Relaxed structures: Pnma LaAsTe(001) on F-43m AlP(110)

4 cells of LaAsTe(001) on 6 of AlP(110), with [100] along [1-10]; the film is strained by −2.1% and −2.2% in the plane and +1.8% along its normal. The learned potential PET-MAD placed the film on the substrate, for up to three pairs of terminations. DFT then relaxed up to 6 Å on each side of the interface, with the rest of the substrate held and the rest of the film rigid, and the same atoms of each slab alone.

The interface (60 Al, 40 As, 40 La, 60 P and 40 Te atoms), relaxed in r2SCAN+rVV10:
240
Lattice="7.7267 0 0 0 16.3908 0 0 0 60.48" pbc="T T F"
P 3.858 1.223 7.9
P 7.722 1.223 7.9
P 3.858 6.686 7.9
P 7.722 6.686 7.9
P 3.858 12.15 7.9
P 7.722 12.15 7.9
Al 1.927 2.326 8.508
Al 5.791 2.326 8.508
Al 1.927 7.79 8.508
Al 5.791 7.79 8.508
Al 1.927 13.253 8.508
Al 5.791 13.253 8.508
Al 3.863 0.003 9.923
Al 7.726 0.003 9.923
Al 3.863 5.466 9.923
Al 7.726 5.466 9.923
Al 3.863 10.93 9.923
Al 7.726 10.93 9.923
P 1.93 4.099 10.017
P 5.793 4.099 10.017
P 1.93 9.562 10.017
P 5.793 9.562 10.017
P 1.93 15.026 10.017
P 5.793 15.026 10.017
P 0 1.342 11.916
P 3.863 1.342 11.916
P 0 6.806 11.916
P 3.863 6.806 11.916
P 0 12.269 11.916
P 3.863 12.269 11.916
Al 1.933 2.717 11.955
Al 5.796 2.717 11.955
Al 1.933 8.181 11.955
Al 5.796 8.181 11.955
Al 1.933 13.644 11.955
Al 5.796 13.644 11.955
Al 0 0 13.862
Al 3.863 0 13.862
P 1.932 4.098 13.862
P 5.795 4.098 13.862
Al 0 5.464 13.862
Al 3.863 5.464 13.862
P 1.932 9.561 13.862
P 5.795 9.561 13.862
Al 0 10.927 13.862
Al 3.863 10.927 13.862
P 1.932 15.025 13.862
P 5.795 15.025 13.862
P 0 1.366 15.794
P 3.863 1.366 15.794
Al 1.932 2.732 15.794
Al 5.795 2.732 15.794
P 0 6.83 15.794
P 3.863 6.83 15.794
Al 1.932 8.195 15.794
Al 5.795 8.195 15.794
P 0 12.293 15.794
P 3.863 12.293 15.794
Al 1.932 13.659 15.794
Al 5.795 13.659 15.794
Al 0 0 17.726
Al 3.863 0 17.726
P 1.932 4.098 17.726
P 5.795 4.098 17.726
Al 0 5.464 17.726
Al 3.863 5.464 17.726
P 1.932 9.561 17.726
P 5.795 9.561 17.726
Al 0 10.927 17.726
Al 3.863 10.927 17.726
P 1.932 15.025 17.726
P 5.795 15.025 17.726
P 0 1.366 19.657
P 3.863 1.366 19.657
Al 1.932 2.732 19.657
Al 5.795 2.732 19.657
P 0 6.83 19.657
P 3.863 6.83 19.657
Al 1.932 8.195 19.657
Al 5.795 8.195 19.657
P 0 12.293 19.657
P 3.863 12.293 19.657
Al 1.932 13.659 19.657
Al 5.795 13.659 19.657
Al 7.72 16.335 21.519
Al 3.871 0.002 21.599
P 1.948 4.119 21.582
P 5.784 4.119 21.589
Al 3.868 5.512 21.645
Al 7.726 5.479 21.577
P 1.949 9.528 21.637
P 5.777 9.525 21.617
Al 3.871 10.933 21.621
Al 7.719 10.889 21.555
P 1.949 15.005 21.577
P 5.775 14.992 21.6
P 7.721 1.419 23.36
P 7.709 12.338 23.434
Al 1.965 2.695 23.474
Al 5.779 2.744 23.524
P 7.704 6.907 23.514
Al 1.975 13.606 23.495
P 3.89 1.333 23.566
Al 1.975 8.196 23.633
P 3.875 12.228 23.62
Al 5.759 13.681 23.599
P 3.882 6.775 23.704
Al 5.733 8.263 23.657
Al 7.66 5.03 24.844
Al 7.679 16.047 24.809
Al 7.598 10.547 24.868
P 1.899 3.998 25.432
P 1.928 15.005 25.359
Al 3.981 5.125 25.495
Al 3.959 16.244 25.451
P 5.92 3.807 25.61
P 1.82 9.516 25.621
Al 3.873 10.891 25.64
P 5.899 14.898 25.609
P 5.783 9.466 25.684
Te 3.755 12.783 27.673
Te 3.657 0.841 27.893
La 1.214 2.883 28.11
La 1.29 7.059 28.1
Te 3.672 5.028 28.172
La 1.339 14.967 28.184
Te 3.793 8.879 28.346
La 1.354 10.868 28.302
As 6.184 2.775 29.298
As 6.172 6.895 29.279
As 6.177 10.959 29.289
As 6.226 15.049 29.27
As 7.59 0.716 30.116
As 7.592 4.847 30.127
As 7.562 8.907 30.196
As 7.589 13.012 30.159
La 4.777 0.727 31.312
Te 2.317 2.777 31.26
La 4.772 4.842 31.337
Te 2.259 6.864 31.286
La 4.78 12.999 31.309
Te 2.355 15.057 31.303
La 4.744 8.914 31.389
Te 2.321 10.982 31.368
La 0.901 0.72 33.357
Te 6.167 2.77 33.383
La 0.901 4.818 33.357
Te 6.167 6.867 33.383
La 0.901 8.915 33.357
Te 6.167 10.965 33.383
La 0.901 13.013 33.357
Te 6.167 15.063 33.383
As 3.725 0.785 34.556
As 3.725 4.882 34.556
As 3.725 8.98 34.556
As 3.725 13.078 34.556
As 2.366 2.728 35.391
As 2.366 6.826 35.391
As 2.366 10.923 35.391
As 2.366 15.021 35.391
Te 7.641 0.737 36.568
La 5.182 2.788 36.597
Te 7.641 4.834 36.568
La 5.182 6.886 36.597
Te 7.641 8.932 36.568
La 5.182 10.983 36.597
Te 7.641 13.03 36.568
La 5.182 15.081 36.597
La 1.319 2.788 38.625
La 1.319 6.885 38.625
La 1.319 10.983 38.625
La 1.319 15.081 38.625
Te 3.778 0.737 38.655
Te 3.778 4.834 38.655
Te 3.778 8.932 38.655
Te 3.778 13.03 38.655
As 6.227 2.731 39.832
As 6.227 6.828 39.832
As 6.227 10.926 39.832
As 6.227 15.024 39.832
As 7.586 0.78 40.667
As 7.586 4.877 40.667
As 7.586 8.975 40.667
As 7.586 13.073 40.667
Te 2.302 2.77 41.839
Te 2.302 6.867 41.839
Te 2.302 10.965 41.839
Te 2.302 15.063 41.839
La 4.763 0.722 41.87
La 4.763 4.819 41.87
La 4.763 8.917 41.87
La 4.763 13.014 41.87
La 0.901 0.72 43.901
Te 6.167 2.77 43.928
La 0.901 4.818 43.901
Te 6.167 6.867 43.928
La 0.901 8.915 43.901
Te 6.167 10.965 43.928
La 0.901 13.013 43.901
Te 6.167 15.063 43.928
As 3.725 0.785 45.1
As 3.725 4.882 45.1
As 3.725 8.98 45.1
As 3.725 13.078 45.1
As 2.366 2.728 45.936
As 2.366 6.826 45.936
As 2.366 10.923 45.936
As 2.366 15.021 45.936
Te 7.641 0.737 47.112
La 5.182 2.788 47.142
Te 7.641 4.834 47.112
La 5.182 6.886 47.142
Te 7.641 8.932 47.112
La 5.182 10.983 47.142
Te 7.641 13.03 47.112
La 5.182 15.081 47.142
Te 3.655 0.733 49.05
Te 3.655 4.831 49.05
Te 3.655 8.928 49.05
Te 3.655 13.026 49.05
La 1.252 2.783 49.271
La 1.252 6.88 49.271
La 1.252 10.978 49.271
La 1.252 15.076 49.271
As 6.217 2.781 50.417
As 6.217 6.879 50.417
As 6.217 10.976 50.417
As 6.217 15.074 50.417
As 7.52 0.738 51.346
As 7.52 4.836 51.346
As 7.52 8.934 51.346
As 7.52 13.031 51.346
La 4.504 0.729 52.038
La 4.504 4.826 52.038
La 4.504 8.924 52.038
La 4.504 13.022 52.038
Te 2.286 2.775 52.613
Te 2.286 6.872 52.613
Te 2.286 10.97 52.613
Te 2.286 15.068 52.613

The strained slab of Pnma LaAsTe(001) alone (40 As, 40 La and 40 Te atoms), relaxed in r2SCAN+rVV10:
120
Lattice="7.7267 0 0 0 16.3908 0 0 0 38.4" pbc="T T F"
Te 3.838 0.723 6.914
Te 3.838 4.82 6.914
Te 3.838 8.918 6.913
Te 3.838 13.016 6.914
La 1.565 2.771 7.375
La 1.565 6.869 7.375
La 1.565 10.967 7.375
La 1.565 15.065 7.375
As 6.275 2.771 8.136
As 6.276 6.869 8.136
As 6.276 10.966 8.136
As 6.276 15.064 8.136
As 7.628 0.722 9.093
As 7.628 4.82 9.093
As 7.628 8.918 9.093
As 7.628 13.015 9.093
La 4.819 0.723 10.213
La 4.819 4.82 10.213
La 4.819 8.918 10.213
La 4.819 13.016 10.213
Te 2.405 2.772 10.377
Te 2.405 6.869 10.377
Te 2.405 10.967 10.377
Te 2.405 15.065 10.377
La 0.893 0.718 12.315
Te 6.159 2.767 12.342
La 0.893 4.816 12.315
Te 6.159 6.865 12.342
La 0.893 8.913 12.315
Te 6.159 10.963 12.342
La 0.893 13.011 12.315
Te 6.159 15.06 12.342
As 3.717 0.782 13.514
As 3.717 4.88 13.514
As 3.717 8.978 13.514
As 3.717 13.075 13.514
As 2.357 2.726 14.35
As 2.357 6.824 14.35
As 2.357 10.921 14.35
As 2.357 15.019 14.35
Te 7.633 0.734 15.527
Te 7.633 4.832 15.527
Te 7.633 8.93 15.527
Te 7.633 13.027 15.527
La 5.173 2.786 15.556
La 5.173 6.883 15.556
La 5.173 10.981 15.556
La 5.173 15.079 15.556
Te 3.77 0.735 17.614
La 1.311 2.785 17.584
Te 3.77 4.832 17.614
La 1.311 6.883 17.584
Te 3.77 8.93 17.614
La 1.311 10.981 17.584
Te 3.77 13.028 17.614
La 1.311 15.079 17.584
As 6.219 2.728 18.791
As 6.219 6.826 18.791
As 6.219 10.924 18.791
As 6.219 15.021 18.791
As 7.578 0.778 19.625
As 7.578 4.875 19.625
As 7.578 8.973 19.625
As 7.578 13.071 19.625
La 4.755 0.719 20.828
Te 2.294 2.767 20.797
La 4.755 4.817 20.828
Te 2.294 6.865 20.797
La 4.755 8.915 20.828
Te 2.294 10.963 20.797
La 4.755 13.012 20.828
Te 2.294 15.06 20.797
La 0.893 0.718 22.86
Te 6.159 2.767 22.886
La 0.893 4.816 22.86
Te 6.159 6.865 22.886
La 0.893 8.913 22.86
Te 6.159 10.963 22.886
La 0.893 13.011 22.86
Te 6.159 15.06 22.886
As 3.717 0.782 24.059
As 3.717 4.88 24.059
As 3.717 8.978 24.059
As 3.717 13.075 24.059
As 2.357 2.726 24.894
As 2.357 6.824 24.894
As 2.357 10.921 24.894
As 2.357 15.019 24.894
Te 7.633 0.734 26.071
La 5.173 2.786 26.1
Te 7.633 4.832 26.071
La 5.173 6.883 26.1
Te 7.633 8.93 26.071
La 5.173 10.981 26.1
Te 7.633 13.027 26.071
La 5.173 15.079 26.1
Te 3.647 0.731 28.009
Te 3.647 4.828 28.009
Te 3.647 8.926 28.009
Te 3.647 13.024 28.009
La 1.244 2.781 28.229
La 1.244 6.878 28.229
La 1.244 10.976 28.229
La 1.244 15.074 28.229
As 6.209 2.779 29.376
As 6.209 6.877 29.376
As 6.209 10.974 29.376
As 6.209 15.072 29.376
As 7.512 0.736 30.304
As 7.512 4.834 30.304
As 7.512 8.931 30.304
As 7.512 13.029 30.304
La 4.496 0.727 30.996
La 4.496 4.824 30.996
La 4.496 8.922 30.996
La 4.496 13.02 30.996
Te 2.277 2.772 31.572
Te 2.277 6.87 31.572
Te 2.277 10.968 31.572
Te 2.277 15.066 31.572
